Relaxed surfaces of Tl4PdNi3O14 (R-3m)

Miller indices refer to the conventional cell with roughly a = 7.0 Å, c = 17.1 Å. A slab's termination, or an adsorbate's site, needn't be the most stable one. Unless it was free, the lattice is the bulk crystal's, which may come from another functional.

A (11-20) slab (9 Ni, 42 O, 3 Pd and 12 Tl atoms), relaxed in r2SCAN+U:
66
Lattice="6.9761 0 0 -0.0317 9.8769 0 0 0 24.888" pbc="T T F"
Tl 5.272 2.684 6.632
O 3.178 3.718 7.425
O 5.904 5.835 7.486
O 0.296 3.851 7.555
O 4.684 6.206 7.689
Ni 1.711 2.993 7.766
O 5.224 1.207 8.655
O 1.707 8.75 8.744
O 1.65 5.788 8.83
O 1.77 1.784 8.946
Pd 3.533 4.956 8.931
Ni 6.888 4.968 8.978
O 5.171 8.218 9.028
O 5.269 4.062 9.056
Tl 6.845 9.725 9.063
Tl 3.522 9.755 9.166
O 6.555 6.169 10.332
O 0.389 3.72 10.384
O 3.082 3.683 10.425
O 3.799 6.23 10.4
Tl 1.683 7.316 10.513
Tl 5.226 2.427 10.621
Ni 1.723 2.461 10.729
Ni 5.204 7.423 10.728
O 0.309 1.249 10.953
O 3.123 1.209 11.045
O 6.658 8.539 11.037
O 3.809 8.61 11.122
O 5.179 0.775 12.444
O 1.694 3.166 12.444
O 5.202 3.659 12.444
Tl 6.946 4.933 12.444
Tl 3.471 4.961 12.444
O 1.704 6.206 12.444
O 5.237 6.625 12.444
O 1.776 9.06 12.444
Pd -0.013 9.858 12.444
Ni 3.451 9.86 12.444
O 3.123 1.209 13.843
O 3.809 8.61 13.766
O 0.309 1.249 13.935
O 6.658 8.539 13.851
Ni 1.723 2.461 14.159
Ni 5.204 7.423 14.16
Tl 5.226 2.427 14.267
Tl 1.683 7.316 14.375
O 0.389 3.72 14.504
O 3.082 3.683 14.463
O 3.799 6.23 14.488
O 6.555 6.169 14.556
Tl 3.522 9.755 15.722
O 5.269 4.062 15.832
Tl 6.845 9.725 15.825
O 1.77 1.784 15.942
Ni 6.888 4.968 15.91
O 5.171 8.218 15.86
Pd 3.533 4.956 15.957
O 1.65 5.788 16.058
O 1.707 8.75 16.144
O 5.224 1.207 16.233
Ni 1.711 2.993 17.122
O 4.684 6.206 17.199
O 0.296 3.851 17.333
O 5.904 5.835 17.402
O 3.178 3.718 17.463
Tl 5.272 2.684 18.256

A (11-20) slab (9 Ni, 42 O, 3 Pd and 12 Tl atoms), relaxed in r2SCAN+U:
66
Lattice="6.9761 0 0 -0.0317 9.8769 0 0 0 25.5785" pbc="T T F"
O 6.624 6.21 7.323
O 3.772 6.256 7.328
Tl 1.747 7.452 7.599
Ni 5.229 7.357 7.818
O 6.581 8.601 7.887
O 3.893 8.631 8.05
O 5.213 3.608 9.04
Tl 3.434 4.776 9.098
O 1.695 3.223 9.241
Tl -0.01 4.813 9.173
O 1.773 9.099 9.244
Pd 6.9 9.827 9.34
O 5.148 0.696 9.354
O 1.725 6.109 9.36
O 5.246 6.61 9.421
Ni 3.527 9.753 9.415
O 3.11 1.256 10.655
O 0.294 1.351 10.722
O 6.643 8.638 10.821
O 3.812 8.655 10.799
Tl 5.195 2.52 10.915
Ni 1.729 2.559 11.002
Tl 1.72 7.357 11.073
Ni 5.211 7.403 11.109
O 3.16 3.701 11.293
O 3.829 6.228 11.346
O 0.354 3.78 11.37
O 6.564 6.184 11.421
Tl 0.068 0.22 12.789
Tl 3.419 0.192 12.789
O 5.213 1.333 12.789
O 1.762 1.838 12.789
O 5.283 4.142 12.789
Pd 3.501 4.955 12.789
Ni 6.946 4.963 12.789
O 1.674 5.755 12.789
O 5.199 8.152 12.789
O 1.713 8.695 12.789
O 0.354 3.78 14.209
O 3.829 6.228 14.233
O 6.564 6.184 14.157
O 3.16 3.701 14.286
Tl 1.72 7.357 14.505
Ni 5.211 7.403 14.47
Ni 1.729 2.559 14.577
Tl 5.195 2.52 14.663
O 6.643 8.638 14.757
O 3.812 8.655 14.779
O 3.11 1.256 14.923
O 0.294 1.351 14.856
O 5.148 0.696 16.225
O 1.725 6.109 16.218
O 5.246 6.61 16.157
Ni 3.527 9.753 16.163
Pd 6.9 9.827 16.239
O 1.695 3.223 16.337
O 1.773 9.099 16.335
Tl -0.01 4.813 16.405
O 5.213 3.608 16.538
Tl 3.434 4.776 16.48
O 3.893 8.631 17.529
O 6.581 8.601 17.691
Ni 5.229 7.357 17.76
Tl 1.747 7.452 17.979
O 6.624 6.21 18.255
O 3.772 6.256 18.251

A (10-11) slab (12 Ni, 56 O, 4 Pd and 16 Tl atoms), relaxed in r2SCAN+U with the first 38 atoms held:
88
Lattice="6.9761 0 0 -0.0317 12.1013 0 0 0 25.9167" pbc="T T F"
Pd 3.472 2.011 11.066
Ni 6.96 2.011 11.066
Tl 1.72 5.036 11.066
Ni 5.208 5.036 11.066
Ni 3.456 8.061 11.066
Pd 6.944 8.061 11.066
Ni 1.704 11.087 11.066
Tl 5.192 11.087 11.066
O 3.15 0.115 11.536
O 0.375 0.217 11.515
O 1.668 2.675 11.536
O 6.622 6.166 11.536
O 3.847 6.268 11.515
O 5.14 8.725 11.536
O 6.57 2.184 12.907
O 5.164 4.611 12.907
O 3.066 8.234 12.907
O 1.66 10.662 12.907
O 3.794 2.197 13.01
O 0.29 8.248 13.01
O 1.724 5.039 13.209
O 5.197 11.089 13.209
Tl 1.72 3.016 13.919
Ni 5.208 3.016 13.919
Tl 3.456 6.041 13.919
Tl 6.944 6.041 13.919
Ni 1.704 9.067 13.919
Tl 5.192 9.067 13.919
Tl 3.441 12.092 13.919
Tl 6.929 12.092 13.919
O 1.716 0.994 14.629
O 5.188 7.044 14.629
O 6.622 3.835 14.828
O 3.118 9.886 14.828
O 5.253 1.421 14.932
O 3.847 3.849 14.932
O 1.749 7.472 14.932
O 0.343 9.899 14.932
O 5.252 2.978 7.19
O 3.142 0.207 7.288
O 1.743 2.632 7.263
O 1.829 9.113 7.264
O 6.745 6.122 7.568
Tl 3.511 3.858 8.132
Tl 5.122 1.093 8.169
Tl 0.031 3.955 8.176
Ni 1.828 1.109 8.294
Tl 1.675 7.161 8.283
Tl 0.236 10.122 8.343
Tl 3.366 10.237 8.295
Ni 5.46 6.856 8.627
O 5.353 11.082 8.644
O 1.93 5.084 8.854
O 5.004 5.234 9.143
O 6.627 8.149 9.063
O 0.316 1.767 9.154
O 3.22 1.863 9.177
O 3.927 7.813 9.172
O 1.689 11.577 9.231
O 5.275 1.326 10.598
O 6.586 3.811 10.603
O 1.769 7.408 10.597
O 3.071 9.861 10.582
O 3.774 3.897 10.69
O 0.286 9.977 10.674
O 3.733 12.006 16.245
O 1.81 3.335 16.339
O 6.56 11.858 16.298
O 3.113 5.84 16.428
O 0.276 5.967 16.38
O 5.282 9.395 16.42
Ni 5.202 0.972 16.745
Ni 3.554 3.96 16.7
Ni 1.74 7.156 16.712
Ni 0.052 10.066 16.693
Pd 3.466 10.144 16.819
Tl 1.684 1.032 16.933
Pd -0.005 4.016 16.852
Tl 5.162 7.03 16.921
O 3.872 2.223 17.233
O 0.425 8.338 17.196
O 6.646 2.074 17.303
O 5.137 4.644 17.267
O 3.117 8.215 17.311
O 1.631 10.787 17.266
O 5.11 11.843 18.397
O 0.631 4.371 18.535
O 4.051 11.135 18.571

A (0001) slab (6 Ni, 28 O, 2 Pd and 8 Tl atoms), relaxed in r2SCAN+U with the first 18 atoms held:
44
Lattice="6.992 0 0 -3.496 6.0552 0 0 0 24.3137" pbc="T T F"
Pd 0 0 10.423
Tl 3.496 0 10.423
Tl -1.748 3.028 10.423
Tl 1.748 3.028 10.423
O 3.496 2.018 11.145
O 0 1.708 11.424
O -2.017 5.201 11.424
O 2.017 5.201 11.424
O -1.403 3.227 12.89
O 1.403 3.227 12.89
O 0 5.657 12.89
Ni 0 2.018 13.268
Tl 3.496 2.018 13.268
Ni -1.748 5.046 13.268
Ni 1.748 5.046 13.268
O 1.403 0.81 13.647
O 5.589 0.81 13.647
O 3.496 4.435 13.647
O 0 1.562 7.177
O -2.143 5.274 7.177
O 2.143 5.274 7.177
Tl 0 4.037 7.385
Ni 1.696 0.979 7.608
Ni 5.296 0.979 7.608
Ni 3.496 4.097 7.608
O 3.496 0.372 7.714
O 2.07 2.842 7.714
O 4.922 2.842 7.714
O 1.511 0.872 9.429
O 5.481 0.872 9.429
O 3.496 4.311 9.429
O 0 4.037 9.609
O 0 2.31 15.079
O -1.496 4.9 15.079
O 1.496 4.9 15.079
O 3.496 2.018 15.41
Pd 0 4.037 16.053
Tl 1.727 0.997 16.217
Tl 5.265 0.997 16.217
Tl 3.496 4.062 16.217
O 0 0 17.035
O -1.495 3.174 17.041
O 1.495 3.174 17.041
O 0 5.763 17.041

A (01-12) slab (9 Ni, 42 O, 3 Pd and 12 Tl atoms), relaxed in r2SCAN+U:
66
Lattice="6.9761 0 0 0 6.992 0 0 0 29.2154" pbc="T T F"
Tl 5.26 1.339 6.814
O 1.189 5.218 7.461
Ni 1.95 2.113 7.934
O 0.089 5.637 8.081
O 3.021 0.818 8.222
O 1.674 3.97 8.18
O 5.043 3.358 8.317
O 0.349 1.564 8.39
O 5.158 6.983 8.916
Pd 6.972 0.024 9.638
Tl 6.739 3.488 9.643
Tl 3.605 3.614 9.749
Ni 3.58 0.077 9.764
O 1.829 6.971 10.461
O 1.752 3.499 10.8
O 3.875 1.457 10.896
O 6.637 5.492 10.879
O 3.899 5.631 10.904
O 6.654 1.477 10.981
O 5.203 3.507 11.492
Tl 1.721 1.77 12.108
Tl 1.717 5.246 12.096
Ni 5.25 1.755 12.176
Ni 5.249 5.256 12.154
O 5.294 0.01 12.867
O 3.821 2.023 13.343
O 3.831 4.989 13.34
O 1.746 0.008 13.361
O 6.598 2.102 13.423
O 6.614 4.914 13.397
O 1.7 3.512 13.781
Tl 0.016 0 14.608
Tl 3.504 0.006 14.608
Ni 0.016 3.514 14.608
Pd 3.504 3.507 14.608
O 5.308 3.512 15.435
O 0.41 2.102 15.792
O 0.394 4.914 15.818
O 5.262 0.008 15.855
O 3.187 2.023 15.873
O 3.177 4.989 15.876
O 1.714 0.01 16.348
Ni 1.757 1.755 17.039
Tl 5.287 1.77 17.107
Tl 5.291 5.246 17.119
Ni 1.759 5.256 17.061
O 1.805 3.507 17.724
O 0.354 1.477 18.234
O 3.133 1.457 18.319
O 0.371 5.492 18.337
O 3.109 5.631 18.312
O 5.256 3.499 18.415
O 5.179 6.971 18.755
Ni 3.428 0.077 19.451
Tl 3.402 3.614 19.466
Pd 0.036 0.024 19.577
Tl 0.269 3.488 19.572
O 1.85 6.983 20.3
O 6.659 1.564 20.826
O 1.965 3.358 20.899
O 3.987 0.818 20.993
O 5.334 3.97 21.035
O 6.918 5.637 21.135
Ni 5.058 2.113 21.281
O 5.819 5.218 21.755
Tl 1.748 1.339 22.402
